Computed properties of BaCaSnSb2 (Cmc21)

This crystal was derived from BaCaZnSb2 (Cmc21; itself a constructed crystal) by replacing Zn by Sn.

Structure relaxed by r2SCAN in our DFT code. Also run on that structure: the hybrid HSE06 (VASP). Relaxed separately: PBEsol (our DFT code).

Computing times, on virtual CPUs of a shared AMD EPYC server
Method | k-points | One run
r2SCAN (our DFT code) | 7×5×7 | 2.9 min on 2 CPUs
PBEsol (our DFT code) | 7×5×7 | 2.7 min on 1 CPU
HSE06 (VASP) | 4×3×4 | not given
One run is the wall time to compute the 10-atom cell from scratch, at fixed geometry with those k-points, plus any analysis of its bands, orbitals and charges, which differs between methods.

An atom moved by 0.8 Å as the cell relaxed, so its bonds may not be those that it was built with. Spin-orbit coupling is left out of the properties listed below, though the crystal holds Sb.

The crystal is orthorhombic (Cmc21). Its primitive cell in fractional coordinates:
a, b, c = 4.427, 8.519, 9.769 Å; α, β, γ = 90°, 76.9°, 90°
Ca 0.0268 0.8172 0.9464
Ca 0.9732 0.3172 0.0536
Sn 0.3771 0.6236 0.2459
Sn 0.6229 0.1236 0.7541
Sb 0.1817 0.9308 0.6366
Sb 0.8183 0.4308 0.3634
Sb 0.4713 0.048 0.0575
Sb 0.5287 0.548 0.9425
Ba 0.1754 0.4784 0.6493
Ba 0.8246 0.9784 0.3507

At 0 K, r2SCAN finds no imaginary vibration at the zone centre.

Property | Method and value
Band gap (eV) | r2SCAN gives 0.58, HSE06 gives 0.78, PBEsol gives 0.26
Formation energy (eV/atom) | r2SCAN gives −0.895, PBEsol gives −0.759
Volume per atom (Å³) | r2SCAN gives 35.88, PBEsol gives 34.15
Harmonic-mean electron mass (m_e) | r2SCAN gives 0.678
Harmonic-mean hole mass (m_e) | r2SCAN gives 0.28
Highest TO phonon at Γ (cm⁻¹) | r2SCAN gives 207, PBEsol gives 207

In r2SCAN the gap is indirect; the valence edge is mainly Sb p. The machine-learned potential SevenNet-0 has no result, as it relaxes the crystal to another structure.